Relaxed surfaces of Zr8C4N3 (R-3m)

Miller indices refer to the conventional cell with roughly a = 6.6 Å, c = 16.1 Å. A slab's termination, or an adsorbate's site, needn't be the most stable one. Unless it was free, the lattice is the bulk crystal's, which may come from another functional.

A (01-12) slab (12 C, 9 N and 24 Zr atoms), relaxed in r2SCAN with the first 15 atoms held:
45
Lattice="6.5841 0 0 0 6.5946 0 0 0 26.7076" pbc="T T F"
Zr 3.341 0 12.2
N 1.672 1.649 12.217
C 4.964 1.649 12.217
Zr 0.003 3.297 12.233
Zr 3.315 3.297 12.159
N 1.672 4.946 12.217
C 4.964 4.946 12.217
Zr 0.029 0 12.274
C 0.032 0 14.546
N 3.324 0 14.546
Zr 1.638 1.607 14.544
Zr 5.009 1.607 14.548
C 0.032 3.297 14.546
Zr 1.638 4.988 14.544
Zr 5.009 4.988 14.548
Zr 0.018 0 7.529
C 1.637 1.642 7.53
C 1.637 4.952 7.53
N 4.97 1.64 7.555
Zr 3.301 3.297 7.635
N 4.97 4.955 7.555
Zr 3.301 0 7.655
Zr 0.024 3.297 7.671
C 3.309 0 9.846
N 0.022 3.297 9.822
Zr 1.706 1.688 9.91
Zr 4.914 1.689 9.901
C 3.312 3.297 9.874
Zr 1.706 4.907 9.91
Zr 4.914 4.906 9.901
Zr 0.046 0 16.833
Zr 3.303 0 16.848
Zr 0.065 3.297 16.829
C 1.685 1.648 16.886
N 4.972 1.652 16.906
Zr 3.323 3.297 16.868
C 1.685 4.946 16.886
N 4.972 4.942 16.906
Zr 1.738 1.702 19.106
Zr 4.93 1.701 19.072
Zr 1.738 4.893 19.106
Zr 4.93 4.893 19.072
C 3.349 0 19.217
N 0.029 3.297 19.202
C 3.345 3.297 19.177

A (12-35) slab (24 C, 18 N and 48 Zr atoms), relaxed in r2SCAN with the first 38 atoms held:
90
Lattice="6.5841 0 0 -3.2815 17.1322 0 0 0 27.0509" pbc="T T F"
Zr 1.706 0.908 11.549
Zr 4.92 0.907 11.545
Zr 3.341 9.51 11.52
Zr 0.029 9.53 11.59
N 1.672 7.927 11.984
C 4.964 7.927 11.984
C 0.032 16.494 11.984
N 3.324 16.494 11.984
Zr 0.003 6.345 12.448
Zr 3.315 6.325 12.377
Zr -1.575 14.948 12.423
Zr 1.638 14.947 12.419
N 1.672 4.754 12.88
C 4.964 4.754 12.88
C 0.032 13.321 12.88
Zr 3.341 3.164 13.313
Zr -1.575 11.694 13.342
Zr 1.638 11.693 13.338
Zr 0.029 3.184 13.384
N 1.672 1.581 13.777
C 4.964 1.581 13.777
C 0.032 10.148 13.777
N 3.324 10.148 13.777
Zr 0.003 -0.001 14.241
Zr -1.575 8.602 14.216
Zr 1.638 8.601 14.212
Zr 0.034 17.112 14.17
C 0.032 6.975 14.674
N -1.609 15.541 14.674
C 1.683 15.541 14.674
Zr 1.638 5.347 15.132
Zr 5.009 5.348 15.136
Zr 0.06 13.95 15.107
Zr 3.332 13.97 15.177
C 0.032 3.802 15.571
N 3.324 3.802 15.571
N -1.609 12.368 15.571
C 1.683 12.368 15.571
C 3.282 14.894 7.617
Zr -1.709 13.571 8.055
Zr 1.73 13.565 8.098
N 0.021 11.947 8.394
C 3.295 12.01 8.489
Zr -1.674 10.522 8.937
Zr 3.364 1.613 8.96
Zr 1.703 10.523 8.971
C 3.296 8.869 9.26
C 1.828 0.307 9.367
N 4.796 0.264 9.423
Zr 3.343 15.966 9.489
Zr 4.913 7.283 9.846
Zr 0.031 15.825 9.809
Zr 1.707 7.29 9.885
N 0.036 5.69 10.161
C 3.301 5.734 10.202
C -1.654 14.276 10.166
N 1.688 14.256 10.161
Zr 4.941 4.249 10.713
Zr 1.693 4.254 10.746
Zr -0.007 12.688 10.695
Zr 3.318 12.691 10.68
C 3.316 2.543 10.939
C -1.626 11.095 11.075
N 1.673 11.091 11.059
Zr 1.642 2.246 15.948
Zr 5.001 2.252 15.951
Zr 0.036 10.692 16.037
Zr 3.321 10.655 15.965
N -1.635 9.137 16.441
C 0.025 0.658 16.458
C 1.714 9.147 16.488
Zr 0.039 7.551 16.795
Zr -1.616 16.132 16.95
Zr 1.678 16.128 16.944
Zr 3.327 7.574 17
N 0.03 14.485 17.291
C 1.708 6.018 17.383
N 4.965 6.018 17.364
C 3.322 14.601 17.444
Zr -1.585 13.087 17.635
Zr 3.336 4.361 17.675
Zr 0.053 4.451 17.722
Zr 1.656 13.074 17.686
C 1.737 2.856 18.245
N 4.944 2.868 18.217
Zr 0.014 1.367 18.528
Zr 3.285 1.204 18.776
C -1.734 16.929 19.113
N 1.82 16.964 19.076
Zr 3.278 15.587 19.496

A (12-35) slab (24 C, 18 N and 48 Zr atoms), relaxed in r2SCAN with the first 34 atoms held:
90
Lattice="6.5841 0 0 -3.2815 17.1322 0 0 0 25.7647" pbc="T T F"
Zr 1.617 2.813 11.087
Zr 4.988 2.814 11.091
Zr 0.039 11.415 11.062
Zr 3.311 11.435 11.133
C 0.011 1.267 11.526
N 3.303 1.267 11.526
N -1.63 9.833 11.526
C 1.662 9.833 11.526
Zr 0.013 8.231 11.919
Zr 3.285 8.251 11.99
Zr -1.664 16.853 11.961
Zr 1.706 16.854 11.965
C 1.662 6.66 12.423
N 4.954 6.66 12.423
C 3.313 15.226 12.423
Zr 0.039 5.069 12.855
Zr 3.311 5.089 12.926
Zr -1.664 13.599 12.88
Zr 1.706 13.6 12.884
C 1.662 3.487 13.319
N 4.954 3.487 13.319
N 0.021 12.053 13.319
C 3.313 12.053 13.319
Zr 0.013 1.885 13.713
Zr 3.285 1.905 13.783
Zr -1.664 10.507 13.754
Zr 1.706 10.508 13.758
C 1.662 0.314 14.216
N 4.954 0.314 14.216
C 3.313 8.88 14.216
Zr 3.341 15.856 14.649
Zr 1.706 7.254 14.678
Zr 4.92 7.253 14.674
Zr 0.029 15.876 14.72
Zr 0.073 6.603 7.574
Zr 1.786 15.187 7.577
C 5.088 5.29 7.939
N 1.526 5.256 7.995
N 3.177 13.804 8.005
C 0.196 13.855 7.991
Zr 3.357 3.885 8.299
Zr -1.523 12.521 8.417
Zr 1.662 12.293 8.537
Zr 0.027 3.725 8.554
C 4.882 2.255 8.828
C -0.059 10.815 8.799
N 1.681 2.19 8.859
Zr 0.043 0.636 9.347
Zr 3.282 0.735 9.405
Zr -1.622 9.212 9.412
Zr 1.625 9.165 9.383
C 0.001 7.616 9.623
C 1.678 16.167 9.563
N 3.309 7.705 9.788
N -1.603 16.268 9.804
Zr 1.67 6.101 10.149
Zr 4.947 6.104 10.123
Zr 0.004 14.647 10.074
Zr 3.333 14.615 10.212
N -1.615 13.035 10.539
C 0.01 4.42 10.622
C 1.658 13.006 10.634
C 3.312 5.713 15.107
C -1.619 14.269 15.111
N 0.018 5.697 15.213
N 1.67 14.256 15.199
Zr 3.311 12.632 15.548
Zr 4.92 4.139 15.568
Zr 1.698 4.15 15.551
Zr 0.046 12.644 15.555
N 1.67 11.005 15.928
C 3.31 2.548 16.18
C -1.602 11.123 16.168
Zr 3.317 9.494 16.337
Zr 1.69 0.84 16.399
Zr 4.931 0.821 16.36
Zr 0.081 9.484 16.573
C 5.034 7.934 16.905
N 1.665 7.964 16.919
C 0.05 16.482 16.902
N 3.308 16.521 16.913
Zr 3.314 6.454 17.235
Zr -1.616 14.951 17.211
Zr -0.007 6.279 17.272
Zr 1.584 14.908 17.252
N 1.822 4.891 17.709
C 4.84 4.85 17.74
C -0.031 13.389 17.754
Zr 3.263 3.534 18.148
Zr -1.422 11.973 18.179

A (12-32) slab (20 C, 15 N and 40 Zr atoms), relaxed in r2SCAN with the first 30 atoms held:
75
Lattice="9.3187 0 0 -4.637 10.4119 0 0 0 24.4623" pbc="T T F"
C 2.326 0.005 10.68
N 6.985 0.005 10.68
Zr 4.658 0.055 10.707
Zr -2.306 5.189 10.687
C 0.007 5.211 10.68
Zr 2.321 5.233 10.672
N 4.667 5.211 10.68
Zr 4.676 10.367 10.652
Zr 2.387 2.091 11.721
C 4.659 2.088 11.722
Zr 6.932 2.086 11.723
N -2.319 7.294 11.722
C 2.341 7.294 11.722
Zr 4.673 7.318 11.67
Zr 0.009 7.271 11.774
Zr 4.661 4.121 12.737
Zr 0.006 4.222 12.792
N 2.333 4.172 12.765
C 6.993 4.172 12.765
Zr -2.331 9.4 12.758
N 0.015 9.378 12.765
Zr 2.361 9.356 12.772
C 4.674 9.378 12.765
C 2.326 1.049 13.807
N 6.985 1.049 13.807
Zr 4.658 1.073 13.755
Zr -2.265 6.258 13.806
C 0.007 6.255 13.807
Zr 2.28 6.253 13.808
Zr -0.006 1.025 13.859
Zr 0.053 9.63 7.514
C 0.003 4.341 7.629
C -2.291 9.492 7.602
Zr 2.219 4.307 7.65
Zr 7.113 4.331 7.665
Zr 4.683 9.53 7.677
N 2.321 9.561 7.659
N 0.001 0.946 8.608
C 4.671 1.017 8.559
N -2.317 6.154 8.615
C 2.345 6.191 8.557
Zr 2.332 0.97 8.714
Zr 0.005 6.233 8.704
Zr 4.675 6.194 8.744
Zr 6.991 0.966 8.756
Zr 0.005 3.132 9.515
C 6.993 3.148 9.519
N 2.333 3.159 9.487
Zr -2.358 8.293 9.527
Zr 2.388 8.288 9.535
Zr 4.669 3.082 9.626
C 4.676 8.324 9.559
C 4.656 3.128 14.921
Zr 2.336 3.152 14.903
Zr 6.981 3.192 14.891
Zr 0.014 8.299 14.901
N -0.001 3.113 14.99
N -2.307 8.325 14.976
C 2.337 8.329 14.953
Zr 4.675 8.428 14.966
Zr 2.279 0.095 15.804
Zr 7.039 0.116 15.758
Zr 0.007 5.288 15.82
C -0.01 0.082 15.899
Zr 4.669 5.249 15.887
C -2.335 5.275 15.919
N 2.346 5.321 15.868
N 6.878 1.911 16.822
Zr 0.017 2.008 16.811
N 4.666 7.14 16.833
Zr -2.34 7.172 16.796
Zr 2.356 7.159 16.777
C 2.335 1.988 16.877
Zr 4.675 2.187 16.861
C 0.01 7.211 16.885

A (01-15) slab (16 C, 12 N and 32 Zr atoms), relaxed in r2SCAN with the first 26 atoms held:
60
Lattice="6.5946 0 0 3.2973 10.9295 0 0 0 27.6307" pbc="T T F"
N 1.649 3.469 11.71
N 4.946 3.469 11.71
C 3.297 8.934 11.71
C 6.595 8.934 11.71
Zr 3.297 4.972 12.436
Zr 4.904 10.386 12.397
Zr 8.285 10.386 12.397
Zr 6.595 4.931 12.463
N 6.595 0.982 13.114
C 4.946 6.447 13.114
C 8.243 6.447 13.114
Zr 1.607 2.507 13.83
Zr 4.988 2.507 13.83
Zr 6.595 7.922 13.791
Zr 3.297 7.963 13.765
C 3.297 3.96 14.517
C 6.595 3.96 14.517
N 4.946 9.425 14.517
N 8.243 9.425 14.517
Zr 4.988 5.413 15.204
Zr 8.201 5.413 15.204
Zr 3.297 10.927 15.243
Zr 6.595 10.887 15.269
C 1.649 1.473 15.92
C 4.946 1.473 15.92
N 6.595 6.938 15.92
N 3.297 0.249 7.811
Zr 1.725 1.52 8.316
Zr 4.87 1.52 8.316
C 6.595 3.056 8.926
C 3.297 3.002 8.994
Zr 6.595 10.026 9.586
Zr 1.699 4.379 9.73
Zr 4.896 4.379 9.73
Zr 3.297 9.992 9.667
C 1.636 0.484 10.296
C 4.959 0.484 10.296
N 3.297 5.909 10.31
Zr 6.595 1.964 11.046
Zr 3.297 1.987 11.07
Zr 4.903 7.431 11.076
Zr 8.286 7.431 11.076
Zr 3.297 3.015 16.539
Zr 6.595 3.012 16.631
Zr 4.975 8.441 16.574
Zr 8.215 8.441 16.574
N 1.651 4.482 17.275
N 4.943 4.482 17.275
C 3.297 9.881 17.329
C 6.595 9.885 17.304
Zr 6.595 6.009 17.886
Zr 1.638 0.333 18.071
Zr 4.957 0.333 18.071
Zr 3.297 5.879 18.128
C 4.928 7.309 18.618
C 8.262 7.309 18.618
Zr 3.297 8.917 19.363
Zr 6.595 8.929 19.387
N 4.949 10.141 19.785
N 8.24 10.141 19.785

A (01-15) slab (16 C, 12 N and 32 Zr atoms), relaxed in r2SCAN with the first 19 atoms held:
60
Lattice="6.5946 0 0 3.2973 10.9295 0 0 0 26.188" pbc="T T F"
Zr 3.297 3.971 11.635
Zr 6.595 3.93 11.661
Zr 4.904 9.445 11.701
Zr 8.285 9.445 11.701
N 1.649 5.433 12.387
N 4.946 5.433 12.387
C 3.297 10.898 12.387
C 6.595 10.898 12.387
Zr 1.607 1.421 13.074
Zr 4.988 1.421 13.074
Zr 3.297 6.936 13.114
Zr 6.595 6.895 13.14
N 6.595 2.946 13.791
C 4.946 8.411 13.791
C 8.243 8.411 13.791
Zr 3.297 9.927 14.442
Zr 1.607 4.471 14.508
Zr 4.988 4.471 14.508
Zr 6.595 9.886 14.468
Zr 3.297 6.137 7.588
Zr 6.595 6.066 7.665
C 4.942 7.467 8.179
C 8.247 7.467 8.179
N 3.297 2.179 8.409
Zr 1.736 3.426 8.891
Zr 4.859 3.426 8.891
Zr 6.595 8.993 8.878
Zr 3.297 8.902 9.043
C 6.595 5.005 9.548
C 3.297 4.957 9.557
N 4.939 10.36 9.579
N 8.25 10.36 9.579
Zr 3.297 0.968 10.162
Zr 6.595 0.876 10.304
Zr 4.904 6.384 10.307
Zr 8.285 6.384 10.307
C 1.647 2.463 10.947
C 4.947 2.463 10.947
N 3.297 7.94 10.961
N 1.658 0.454 15.215
N 4.936 0.454 15.215
C 3.297 5.936 15.211
C 6.595 5.94 15.202
Zr 6.595 2.013 15.845
Zr 3.297 1.99 15.884
Zr 5.003 7.388 15.981
Zr 8.186 7.388 15.981
C 1.646 3.394 16.644
C 4.948 3.394 16.644
N 6.595 9.02 16.552
Zr 5.007 10.481 17.165
Zr 8.182 10.481 17.165
Zr 3.297 5.088 17.318
Zr 6.595 5.077 17.392
N 4.946 6.297 17.716
N 8.244 6.297 17.716
C 3.297 0.964 17.916
C 6.595 0.932 17.972
Zr 1.625 2.335 18.544
Zr 4.969 2.335 18.544
